Relaxed structures from a DFT study of Ir on Al's site paired with one Al vacancy in Al3Ir (P63/mmc)

They can include metastable forms and reference structures, such as a clean host or a free molecule. Learned potentials proposed many of the starting structures, and made any amorphous part.

A periodic cell (Al106Ir37), relaxed in r2SCAN:
143
Lattice="6.4076 -11.0984 0 -12.8153 0 0 0 0 -15.4911" pbc="T T T"
Al -4.301 -9.895 -14.886
Al -0.02 -9.893 -14.908
Al 4.289 -9.909 -14.901
Al -2.195 -6.131 -14.885
Al 2.169 -6.111 -14.886
Al -8.55 -2.538 -14.885
Al -4.293 -2.541 -14.895
Al 0.008 -2.468 -14.901
Al -6.434 -6.117 -14.828
Ir -2.147 -8.643 -13.553
Al -4.288 -7.405 -13.587
Al -0.003 -7.401 -13.6
Al 4.265 -7.408 -13.59
Ir -4.274 -4.933 -13.576
Al -6.418 -3.704 -13.554
Al -2.138 -3.703 -13.583
Ir -10.69 -1.239 -13.558
Ir -2.136 -1.241 -13.574
Al -8.551 -0.014 -13.579
Al -4.276 -0.013 -13.585
Ir -6.416 -8.659 -13.515
Ir 2.13 -8.649 -13.535
Ir -8.555 -4.936 -13.547
Ir -0.004 -4.929 -13.546
Al 2.132 -3.702 -13.547
Ir -6.414 -1.238 -13.549
Al -0.005 -0.014 -13.537
Al -0.004 -9.866 -12.256
Al 4.266 -9.852 -12.251
Al -2.122 -6.17 -12.271
Al -4.267 -2.459 -12.278
Al -0.011 -2.484 -12.255
Al -4.269 -9.865 -12.239
Al -6.431 -6.19 -12.241
Al 2.136 -6.182 -12.249
Al -8.543 -2.459 -12.245
Al -4.277 -4.938 -11.068
Al -6.404 -8.642 -10.977
Al -2.131 -8.617 -11.001
Al 2.132 -8.638 -10.988
Al -8.555 -4.926 -10.999
Al 0.02 -4.944 -10.995
Al -10.693 -1.247 -10.992
Al -6.389 -1.234 -11.004
Al -2.137 -1.216 -11.013
Al -6.399 -11.092 -9.652
Al -2.126 -11.091 -9.712
Al 2.14 -11.092 -9.671
Ir -4.261 -9.857 -9.674
Ir 0.005 -9.86 -9.675
Ir 4.275 -9.864 -9.682
Al -8.544 -7.396 -9.691
Al -4.266 -7.395 -9.677
Al 0.007 -7.399 -9.677
Ir -6.407 -6.17 -9.712
Ir -2.119 -6.175 -9.734
Ir 2.135 -6.168 -9.677
Al -6.405 -3.696 -9.692
Al -2.126 -3.698 -9.736
Ir -8.535 -2.455 -9.686
Ir 0.005 -2.461 -9.701
Ir -4.266 -2.449 -9.749
Al -10.671 -3.697 -9.636
Al -4.246 -4.913 -8.516
Al -2.125 -8.636 -8.354
Al -8.507 -4.964 -8.361
Al -0.025 -4.949 -8.351
Al -2.135 -1.253 -8.371
Al -6.42 -1.224 -8.364
Al -6.418 -8.585 -8.339
Al 2.142 -8.614 -8.349
Al -10.612 -1.18 -8.347
Al 4.275 -9.877 -7.117
Al 0.004 -9.849 -7.101
Al -4.268 -9.746 -7.083
Al -2.206 -6.216 -7.108
Al 2.126 -6.156 -7.061
Al -8.492 -2.492 -7.066
Al -4.303 -2.474 -7.139
Al 0.074 -2.435 -7.138
Al -6.296 -6.13 -7.048
Ir -4.137 -4.824 -6.165
Al -2.061 -3.649 -5.951
Ir -8.524 -4.936 -5.886
Al -6.386 -11.08 -5.794
Ir 2.127 -8.665 -5.816
Ir -6.406 -8.644 -5.803
Ir -2.149 -8.628 -5.798
Al -8.526 -7.396 -5.832
Ir 0.039 -4.895 -5.817
Al -10.643 -3.686 -5.786
Ir -10.693 -1.222 -5.828
Ir -6.414 -1.236 -5.825
Ir -2.096 -1.197 -5.827
Al -4.269 -0.05 -5.772
Al -8.553 -0.026 -5.77
Al 0.001 -7.354 -5.709
Al -6.325 -3.758 -5.677
Al -4.361 -7.206 -5.416
Al -0.005 -9.882 -4.496
Al -4.261 -9.831 -4.481
Al 4.258 -9.845 -4.497
Al 0 -2.481 -4.496
Al -2.248 -5.962 -4.428
Al 2.427 -6.021 -4.358
Al -8.491 -2.739 -4.377
Al -4.203 -2.713 -4.431
Al -6.725 -6.018 -4.224
Ir -4.451 -5.094 -3.374
Al -2.093 -8.579 -3.271
Al 2.097 -8.597 -3.261
Al 0.059 -5 -3.266
Al -6.388 -1.252 -3.275
Al -10.63 -1.245 -3.278
Al -2.159 -1.215 -3.272
Al -6.453 -8.627 -3.241
Al -6.432 -3.82 -2.272
Al -4.277 -7.352 -2.172
Al -2.235 -3.775 -2.16
Al 4.227 -7.36 -2.054
Al -10.617 -3.746 -2.045
Ir -0.011 -2.501 -1.961
Al -2.126 -11.062 -1.941
Al 2.12 -11.082 -1.93
Ir -4.277 -9.868 -1.943
Ir 0.003 -9.864 -1.945
Ir 4.255 -9.876 -1.948
Al -0.012 -7.438 -1.88
Ir -2.069 -6.226 -1.86
Ir 2.05 -6.216 -1.881
Ir -8.538 -2.39 -1.9
Ir -4.297 -2.399 -1.883
Al -0.005 -0.015 -1.925
Ir -6.461 -6.296 -1.733
Al -8.505 -4.934 -0.888
Al -4.341 -4.961 -0.796
Al -10.659 -1.272 -0.653
Al -6.42 -1.336 -0.653
Al -2.163 -1.323 -0.661
Al -6.405 -8.588 -0.611
Al -2.216 -8.598 -0.637
Al 2.161 -8.617 -0.616
Al -0.038 -4.918 -0.648

A periodic cell (Al106Ir37), relaxed in r2SCAN:
143
Lattice="6.4076 -11.0984 0 -12.8153 0 0 0 0 -15.4911" pbc="T T T"
Al -4.272 -9.878 -14.896
Al -0.035 -9.901 -14.903
Al 4.306 -9.9 -14.902
Al -6.356 -6.141 -14.874
Al -2.189 -6.141 -14.874
Al 2.136 -6.123 -14.899
Al -8.548 -2.455 -14.883
Al 0.003 -2.455 -14.883
Al -4.272 -2.488 -14.848
Al 2.135 -11.095 -13.58
Ir -6.404 -8.638 -13.553
Ir -2.141 -8.638 -13.553
Al -8.541 -7.396 -13.592
Al -4.272 -7.402 -13.573
Al -0.004 -7.396 -13.593
Ir -4.272 -4.934 -13.574
Al -10.68 -3.693 -13.553
Al -6.409 -3.693 -13.573
Al -2.136 -3.693 -13.572
Ir -10.68 -1.228 -13.566
Ir 2.135 -8.625 -13.541
Ir -8.548 -4.925 -13.547
Ir 0.003 -4.925 -13.547
Ir -6.418 -1.227 -13.546
Ir -2.127 -1.227 -13.546
Al -12.812 0 -13.547
Al -8.548 0 -13.547
Al 0.005 -9.857 -12.256
Al 4.265 -9.857 -12.256
Al -6.418 -6.175 -12.263
Al -2.127 -6.175 -12.263
Al -4.273 -9.851 -12.249
Al 2.135 -6.168 -12.247
Al -8.544 -2.465 -12.242
Al -0.001 -2.465 -12.242
Al -4.273 -2.442 -12.243
Al -4.272 -4.925 -11.056
Al -6.418 -8.638 -10.991
Al -2.127 -8.638 -10.991
Al 2.135 -8.63 -10.99
Al -8.535 -4.935 -10.997
Al -0.01 -4.935 -10.997
Al -10.68 -1.211 -10.985
Al -6.42 -1.218 -10.992
Al -2.126 -1.218 -10.992
Al 2.135 -11.089 -9.691
Ir -4.273 -9.852 -9.696
Ir 0.002 -9.853 -9.692
Ir 4.268 -9.853 -9.692
Al -4.273 -7.386 -9.706
Al 0.003 -7.394 -9.682
Al 4.267 -7.394 -9.682
Ir -6.426 -6.163 -9.735
Ir -2.12 -6.163 -9.735
Ir 2.135 -6.163 -9.665
Al -6.411 -3.691 -9.686
Al -2.135 -3.691 -9.685
Al 2.135 -3.7 -9.705
Ir -8.549 -2.466 -9.69
Ir -4.273 -2.451 -9.71
Ir 0.003 -2.467 -9.69
Al -2.136 -11.093 -9.632
Al 6.406 -11.093 -9.632
Al -4.273 -4.902 -8.497
Al -8.556 -4.927 -8.354
Al 0.01 -4.927 -8.353
Al -6.342 -1.252 -8.357
Al -2.203 -1.252 -8.357
Al -6.412 -8.57 -8.341
Al -2.133 -8.57 -8.341
Al 2.135 -8.632 -8.349
Al -10.681 -1.306 -8.329
Al -4.273 -9.894 -7.138
Al 0.002 -9.877 -7.115
Al 4.268 -9.877 -7.115
Al 2.135 -6.164 -7.096
Al -6.405 -6.02 -7.106
Al -2.141 -6.019 -7.106
Al -8.426 -2.516 -7.088
Al -0.121 -2.516 -7.088
Al -4.273 -2.538 -6.939
Ir -4.274 -5.04 -6.151
Al -4.272 -7.431 -5.898
Ir -6.472 -1.176 -5.859
Ir -2.073 -1.176 -5.859
Ir -6.404 -8.658 -5.803
Ir -2.141 -8.658 -5.803
Ir 2.135 -8.623 -5.808
Al -8.503 -7.376 -5.779
Al -0.042 -7.376 -5.779
Ir -8.531 -4.902 -5.8
Ir -0.015 -4.903 -5.799
Al -10.681 -3.675 -5.804
Ir -10.68 -1.222 -5.812
Al -12.787 -0.002 -5.809
Al -8.573 -0.002 -5.808
Al -4.273 -0.078 -5.727
Al -6.139 -3.642 -5.32
Al -2.408 -3.643 -5.319
Al -0.003 -9.905 -4.497
Al 4.274 -9.905 -4.497
Al -4.273 -9.838 -4.495
Al 2.135 -6.155 -4.494
Al -8.48 -2.464 -4.474
Al -0.065 -2.464 -4.474
Al -6.218 -6.144 -4.425
Al -2.326 -6.145 -4.425
Al -6.111 -1.327 -3.378
Al -2.432 -1.326 -3.377
Al -6.456 -8.64 -3.253
Al -2.089 -8.641 -3.253
Al 2.136 -8.644 -3.257
Al -8.53 -4.977 -3.267
Al -0.015 -4.977 -3.267
Ir -4.271 -4.896 -3.33
Al -10.68 -1.257 -3.272
Al -4.272 -7.272 -2.197
Al -6.316 -3.744 -2.237
Al -2.228 -3.744 -2.235
Ir -4.272 -9.855 -1.961
Al -8.509 -0.025 -1.988
Al -0.036 -0.025 -1.988
Al 2.135 -11.068 -1.894
Ir 0.005 -9.848 -1.937
Ir 4.266 -9.849 -1.937
Al 0.034 -7.416 -1.909
Al 4.237 -7.416 -1.909
Ir 2.136 -6.184 -1.938
Al 2.135 -3.732 -1.931
Ir -8.562 -2.494 -1.93
Ir 0.016 -2.493 -1.93
Ir -6.51 -6.228 -1.841
Ir -2.034 -6.228 -1.841
Ir -4.272 -2.37 -1.771
Al -4.273 -4.893 -0.775
Al -6.413 -1.318 -0.69
Al -2.132 -1.317 -0.689
Al -10.68 -1.232 -0.658
Al -6.353 -8.595 -0.645
Al -2.191 -8.595 -0.645
Al 2.135 -8.635 -0.607
Al -8.46 -4.899 -0.645
Al -0.085 -4.899 -0.644

A periodic cell (Al106Ir37), relaxed in r2SCAN:
143
Lattice="6.4076 -11.0984 0 -12.8153 0 0 0 0 -15.4911" pbc="T T T"
Al -4.272 -9.852 -14.893
Al 0.017 -9.932 -14.889
Al 4.272 -9.865 -14.898
Al -6.397 -6.172 -14.893
Al -2.199 -6.202 -14.917
Al 2.192 -6.138 -14.905
Al -4.322 -2.418 -14.889
Al 0.052 -2.432 -14.905
Al -8.517 -2.451 -14.749
Al -6.405 -11.092 -13.564
Al -2.13 -11.092 -13.561
Al 2.144 -11.093 -13.555
Ir -6.405 -8.63 -13.581
Ir -2.138 -8.628 -13.557
Ir 2.148 -8.628 -13.555
Al -8.537 -7.4 -13.564
Al 0.005 -7.397 -13.614
Ir -4.27 -4.936 -13.556
Ir 0.011 -4.926 -13.55
Al -6.399 -3.697 -13.561
Al -2.132 -3.696 -13.614
Ir -2.127 -1.224 -13.555
Al -4.272 -7.399 -13.541
Ir -8.532 -4.946 -13.512
Al -10.668 -3.692 -13.54
Ir -10.685 -1.217 -13.512
Ir -6.394 -1.225 -13.536
Al 4.274 -9.864 -12.257
Al 0.007 -9.848 -12.254
Al -2.117 -6.154 -12.261
Al 2.135 -6.177 -12.255
Al -4.253 -2.468 -12.254
Al -0.01 -2.461 -12.255
Al -4.269 -9.874 -12.249
Al -6.414 -6.159 -12.249
Al -8.537 -2.462 -12.19
Al -6.409 -8.633 -11
Al -2.135 -8.631 -11.004
Al 2.146 -8.633 -10.991
Al -8.547 -4.946 -10.983
Al -4.271 -4.932 -11.004
Al 0.012 -4.925 -10.998
Al -10.692 -1.229 -10.983
Al -6.387 -1.221 -11.003
Al -2.131 -1.224 -10.991
Al -2.131 -11.095 -9.674
Al 2.139 -11.096 -9.666
Ir -4.267 -9.858 -9.699
Ir 0.001 -9.853 -9.701
Ir 4.278 -9.862 -9.706
Al -8.543 -7.395 -9.654
Al -4.266 -7.395 -9.694
Al -0.002 -7.395 -9.699
Ir -6.399 -6.165 -9.699
Ir -2.132 -6.163 -9.68
Ir 2.128 -6.165 -9.694
Al -6.402 -3.697 -9.674
Al -2.134 -3.702 -9.699
Al 2.133 -3.701 -9.674
Ir -8.545 -2.467 -9.672
Ir -4.261 -2.471 -9.701
Ir -0.003 -2.473 -9.694
Al -12.811 -0.001 -9.654
Al -2.128 -8.622 -8.364
Al -8.549 -4.875 -8.373
Al -4.26 -4.93 -8.364
Al -0.011 -4.939 -8.35
Al -10.632 -1.266 -8.373
Al -6.426 -1.244 -8.398
Al -6.37 -8.61 -8.348
Al 2.088 -8.619 -8.344
Al -2.149 -1.281 -8.344
Al -4.201 -9.921 -7.111
Al -0.075 -9.903 -7.066
Al 4.269 -9.867 -7.149
Al -2.135 -6.165 -7.097
Al -6.42 -6.076 -7.111
Al 2.14 -6.099 -7.11
Al -4.342 -2.512 -7.066
Al 0.06 -2.496 -7.11
Al -8.509 -2.446 -6.98
Ir -6.325 -1.185 -5.984
Al 2.162 -11.083 -5.861
Ir -8.546 -5.052 -5.914
Ir -10.784 -1.175 -5.914
Al 6.375 -11.077 -5.846
Ir -6.424 -8.641 -5.818
Ir -2.168 -8.63 -5.825
Ir 2.153 -8.628 -5.819
Al -4.3 -7.415 -5.824
Al -0.004 -7.441 -5.767
Al 4.274 -7.437 -5.846
Ir -4.287 -4.961 -5.825
Ir 0.009 -4.927 -5.795
Al -2.175 -3.681 -5.767
Ir -2.124 -1.22 -5.819
Al -10.569 -3.635 -5.558
Al -6.492 -3.642 -5.519
Al -8.537 -0.101 -5.519
Al -4.303 -9.9 -4.488
Al 4.262 -9.871 -4.498
Al -6.453 -6.175 -4.488
Al -2.156 -6.177 -4.483
Al 2.152 -6.211 -4.502
Al -0.031 -2.429 -4.502
Al 0.067 -10.169 -4.378
Ir -8.512 -2.448 -4.425
Al -4.501 -2.256 -4.378
Al -2.102 -8.686 -3.281
Al -6.398 -8.626 -3.262
Al 2.099 -8.65 -3.259
Al -4.301 -4.875 -3.281
Al 0.024 -4.918 -3.26
Al -8.62 -4.757 -3.33
Al -10.566 -1.387 -3.33
Al -2.17 -1.255 -3.258
Al -6.493 -3.437 -2.436
Al -8.359 -0.205 -2.436
Ir -4.239 -9.861 -1.956
Al -8.545 -7.351 -1.977
Al -4.25 -7.386 -1.951
Ir 2.111 -6.175 -1.952
Ir -6.388 -6.139 -1.956
Ir -0.021 -2.483 -1.952
Al -12.775 -0.024 -1.977
Al -4.34 -0.039 -2.028
Ir 4.28 -9.86 -1.948
Ir 0.018 -9.782 -1.897
Al -0.016 -7.375 -1.947
Ir -2.126 -6.16 -1.943
Al -2.123 -3.725 -1.947
Al 2.108 -3.715 -1.857
Ir -4.191 -2.492 -1.896
Ir -8.637 -2.52 -1.604
Al -6.47 -1.269 -0.817
Al -2.119 -8.76 -0.668
Al -6.406 -8.631 -0.659
Al -4.375 -4.854 -0.668
Al 2.127 -8.64 -0.64
Al -8.419 -4.856 -0.649
Al -0.025 -4.947 -0.617
Al -10.551 -1.163 -0.649
Al -2.147 -1.236 -0.64

A periodic cell (Al106Ir37), relaxed in r2SCAN:
143
Lattice="6.4076 -11.0984 0 -12.8153 0 0 0 0 -15.4911" pbc="T T T"
Al -4.271 -9.898 -14.887
Al -0.035 -9.88 -14.89
Al 4.308 -9.88 -14.89
Al -6.393 -6.125 -14.874
Al -2.15 -6.124 -14.874
Al 2.136 -6.123 -14.905
Al -8.546 -2.462 -14.887
Al 0.003 -2.462 -14.887
Al -4.271 -2.504 -14.847
Al 2.136 -11.097 -13.574
Al -8.543 -7.396 -13.582
Al -4.271 -7.4 -13.59
Al 0 -7.396 -13.582
Ir -8.548 -4.925 -13.559
Ir -4.271 -4.929 -13.578
Ir 0.005 -4.925 -13.559
Al -10.679 -3.695 -13.559
Al -6.41 -3.695 -13.562
Al -2.132 -3.695 -13.562
Ir -10.679 -1.234 -13.572
Ir -6.405 -8.638 -13.543
Ir -2.138 -8.638 -13.543
Ir 2.136 -8.632 -13.542
Ir -6.414 -1.229 -13.539
Ir -2.129 -1.229 -13.539
Al -12.811 -0.001 -13.541
Al -8.547 -0.001 -13.541
Al -6.421 -6.176 -12.259
Al -2.122 -6.176 -12.259
Al 2.136 -6.171 -12.258
Al -4.271 -9.857 -12.237
Al 0.002 -9.86 -12.241
Al 4.27 -9.86 -12.241
Al -8.54 -2.469 -12.244
Al -4.271 -2.452 -12.243
Al -0.002 -2.469 -12.244
Al -4.271 -4.948 -11.05
Al -6.405 -8.629 -10.984
Al -2.137 -8.629 -10.985
Al 2.137 -8.63 -10.987
Al -8.557 -4.934 -10.995
Al 0.015 -4.934 -10.995
Al -10.679 -1.242 -10.986
Al -6.409 -1.227 -10.986
Al -2.134 -1.227 -10.986
Al 2.137 -11.097 -9.68
Ir -4.271 -9.867 -9.681
Ir 0.004 -9.866 -9.675
Ir 4.269 -9.866 -9.675
Al -4.271 -7.406 -9.662
Al 0.003 -7.402 -9.685
Al 4.27 -7.402 -9.685
Ir -6.413 -6.175 -9.727
Ir -2.129 -6.175 -9.728
Ir 2.136 -6.172 -9.7
Al -6.406 -3.702 -9.701
Al -2.137 -3.702 -9.701
Ir -8.537 -2.467 -9.696
Ir -4.271 -2.457 -9.714
Ir -0.005 -2.467 -9.696
Al -8.539 -0.002 -9.668
Al -0.003 -0.002 -9.667
Al 2.137 -3.699 -9.632
Al -4.271 -4.936 -8.482
Al -6.423 -8.63 -8.339
Al -2.12 -8.631 -8.339
Al 2.136 -8.633 -8.346
Al -8.482 -4.966 -8.35
Al -0.06 -4.966 -8.35
Al -10.678 -1.173 -8.331
Al -6.38 -1.247 -8.341
Al -2.163 -1.247 -8.341
Al -0.009 -9.86 -7.102
Al 4.283 -9.86 -7.102
Al -4.271 -9.692 -7.062
Al -6.269 -6.225 -7.079
Al -2.274 -6.226 -7.079
Al 2.137 -6.154 -7.129
Al -8.515 -2.48 -7.115
Al -4.272 -2.548 -7.089
Al -0.026 -2.479 -7.115
Ir -4.27 -4.906 -6.117
Ir -6.47 -8.672 -5.797
Ir -2.072 -8.672 -5.797
Ir 2.137 -8.641 -5.807
Al -8.514 -7.344 -5.767
Al -0.028 -7.344 -5.767
Ir -8.611 -4.895 -5.843
Ir 0.069 -4.895 -5.843
Al -10.679 -3.666 -5.836
Ir -10.679 -1.25 -5.829
Ir -6.422 -1.258 -5.796
Ir -2.12 -1.258 -5.796
Al -12.785 -0.01 -5.775
Al -8.572 -0.01 -5.776
Al -4.271 -0.049 -5.791
Al -6.401 -3.786 -5.681
Al -2.14 -3.784 -5.686
Al 0.006 -9.857 -4.509
Al 4.266 -9.857 -4.509
Al -4.271 -9.526 -4.521
Al -5.842 -6.352 -4.512
Al -2.698 -6.348 -4.511
Al 2.136 -6.12 -4.504
Al -8.548 -2.493 -4.485
Al 0.005 -2.493 -4.485
Al -4.27 -2.615 -4.394
Al 2.136 -8.604 -3.261
Al -8.424 -5.053 -3.331
Al -0.118 -5.052 -3.33
Ir -4.273 -4.876 -3.25
Al -6.393 -1.198 -3.252
Al -2.149 -1.198 -3.252
Al -10.679 -1.106 -3.313
Al -6.494 -8.633 -3.243
Al -2.049 -8.632 -3.244
Al -4.272 -7.311 -2.167
Al -6.321 -3.741 -2.161
Al -2.223 -3.741 -2.161
Al 2.136 -3.705 -2.053
Al -2.128 -11.09 -1.907
Al 6.401 -11.09 -1.907
Al 2.136 -11.045 -1.92
Ir -4.271 -9.851 -1.945
Ir 0.005 -9.855 -1.934
Ir 4.268 -9.856 -1.934
Al 0.038 -7.412 -1.893
Al 4.234 -7.412 -1.893
Ir 2.136 -6.17 -1.943
Ir -8.523 -2.463 -1.944
Ir -0.02 -2.464 -1.944
Ir -6.51 -6.23 -1.843
Ir -2.034 -6.23 -1.844
Ir -4.272 -2.322 -1.805
Al -8.504 -4.889 -0.682
Al -4.272 -4.935 -0.735
Al -0.039 -4.889 -0.682
Al -10.679 -1.273 -0.673
Al -6.341 -8.574 -0.63
Al -2.202 -8.574 -0.63
Al 2.136 -8.634 -0.605
Al -6.384 -1.296 -0.631
Al -2.159 -1.296 -0.63

A periodic cell (Al106Ir37), relaxed in r2SCAN:
143
Lattice="6.4076 -11.0984 0 -12.8153 0 0 0 0 -15.4911" pbc="T T T"
Al -4.27 -9.87 -14.882
Al -0.032 -9.889 -14.885
Al 4.308 -9.887 -14.899
Al -6.366 -6.174 -14.869
Al 2.14 -6.128 -14.885
Al -8.573 -2.45 -14.882
Al -4.244 -2.5 -14.869
Al 0.004 -2.467 -14.882
Al -2.169 -6.147 -14.842
Ir -6.404 -8.64 -13.554
Al -4.27 -7.404 -13.557
Al 0 -7.4 -13.568
Al 4.273 -7.4 -13.577
Ir -4.27 -4.934 -13.573
Al -6.409 -3.699 -13.585
Al -2.131 -3.699 -13.557
Ir -10.682 -1.233 -13.567
Ir -2.128 -1.233 -13.554
Al -12.812 -0.003 -13.554
Al -4.271 -0.002 -13.577
Ir -2.137 -8.64 -13.534
Ir 2.135 -8.633 -13.537
Ir -8.548 -4.928 -13.538
Ir 0.006 -4.929 -13.534
Al -10.68 -3.696 -13.537
Ir -6.415 -1.232 -13.538
Al -8.548 -0.003 -13.536
Al 4.266 -9.863 -12.253
Al -6.424 -6.173 -12.254
Al -4.275 -2.45 -12.254
Al -4.273 -9.862 -12.239
Al 0.005 -9.867 -12.236
Al -2.125 -6.173 -12.238
Al 2.139 -6.17 -12.236
Al -8.537 -2.471 -12.232
Al -0.005 -2.468 -12.239
Al -6.417 -8.644 -10.989
Al -2.132 -8.637 -10.981
Al 2.137 -8.633 -10.982
Al -8.541 -4.933 -10.98
Al -4.286 -4.925 -11.045
Al 0.005 -4.935 -10.981
Al -10.688 -1.229 -10.98
Al -6.407 -1.237 -10.979
Al -2.131 -1.22 -10.99
Al -2.137 -11.095 -9.662
Al 2.134 -11.095 -9.68
Ir -4.27 -9.86 -9.691
Ir 0 -9.862 -9.67
Ir 4.266 -9.863 -9.694
Al -4.274 -7.397 -9.696
Al 0.001 -7.4 -9.674
Al 4.267 -7.4 -9.68
Ir -6.42 -6.167 -9.723
Ir -2.129 -6.171 -9.709
Ir 2.133 -6.169 -9.67
Al -6.415 -3.696 -9.656
Al -2.14 -3.7 -9.696
Al 2.132 -3.702 -9.662
Ir -8.547 -2.465 -9.676
Ir -4.277 -2.457 -9.723
Ir -0.004 -2.471 -9.691
Al -0.001 0 -9.627
Al -4.275 -4.931 -8.477
Al -6.407 -8.562 -8.344
Al -2.135 -8.602 -8.335
Al 2.134 -8.632 -8.341
Al -8.551 -4.947 -8.334
Al -0.026 -4.95 -8.335
Al -10.628 -1.264 -8.326
Al -2.196 -1.27 -8.345
Al -6.399 -1.22 -8.334
Al -0.002 -9.877 -7.097
Al 4.281 -9.872 -7.124
Al -4.271 -9.835 -7.11
Al 2.144 -6.16 -7.097
Al -2.208 -6.125 -7.084
Al -6.391 -6.016 -7.074
Al -8.393 -2.554 -7.057
Al -4.394 -2.557 -7.074
Al -0.026 -2.483 -7.11
Ir -4.25 -4.946 -6.112
Ir -6.41 -8.71 -5.837
Ir -2.166 -8.633 -5.791
Ir 2.127 -8.628 -5.802
Al -8.483 -7.402 -5.762
Al -0.044 -7.374 -5.785
Ir -8.61 -4.967 -5.792
Ir -0.015 -4.908 -5.791
Al -10.675 -3.67 -5.771
Ir -10.695 -1.225 -5.824
Ir -6.412 -1.16 -5.792
Ir -2.07 -1.193 -5.837
Al -4.239 -0.053 -5.762
Al -12.787 -0.017 -5.83
Al -8.567 -0.021 -5.771
Al -4.343 -7.352 -5.681
Al -2.214 -3.661 -5.679
Al -4.298 -9.856 -4.48
Al 0.009 -9.865 -4.504
Al 4.309 -9.888 -4.499
Al 2.139 -6.175 -4.503
Al -6.286 -5.593 -4.506
Al -4.714 -2.862 -4.507
Al -8.255 -2.634 -4.516
Al -0.022 -2.449 -4.48
Al -2.267 -6.091 -4.389
Al 2.158 -8.646 -3.256
Al -6.453 -8.471 -3.325
Al -10.571 -1.297 -3.307
Al -2.3 -1.276 -3.325
Al -2.099 -8.637 -3.247
Al -8.587 -5.007 -3.239
Ir -4.225 -4.96 -3.245
Al 0.022 -4.963 -3.247
Al -6.366 -1.159 -3.238
Al -4.265 -7.303 -2.156
Al -2.216 -3.754 -2.157
Al -6.332 -3.744 -2.159
Al 6.402 -11.096 -2.047
Al -2.126 -11.096 -1.902
Al 2.142 -11.059 -1.889
Ir 0.009 -9.866 -1.929
Ir 4.267 -9.863 -1.938
Ir -4.26 -9.849 -1.939
Al 0.045 -7.426 -1.915
Al 4.24 -7.425 -1.888
Ir 2.141 -6.175 -1.929
Al 2.139 -3.71 -1.902
Ir -8.532 -2.474 -1.94
Ir -0.008 -2.485 -1.939
Ir -6.516 -6.222 -1.838
Ir -2.012 -6.238 -1.8
Ir -4.277 -2.346 -1.838
Al -6.351 -8.62 -0.676
Al -4.273 -4.932 -0.73
Al -2.119 -1.289 -0.676
Al -10.715 -1.213 -0.668
Al -2.18 -8.581 -0.626
Al 2.133 -8.631 -0.6
Al -8.461 -4.904 -0.625
Al -0.067 -4.921 -0.626
Al -6.391 -1.32 -0.625
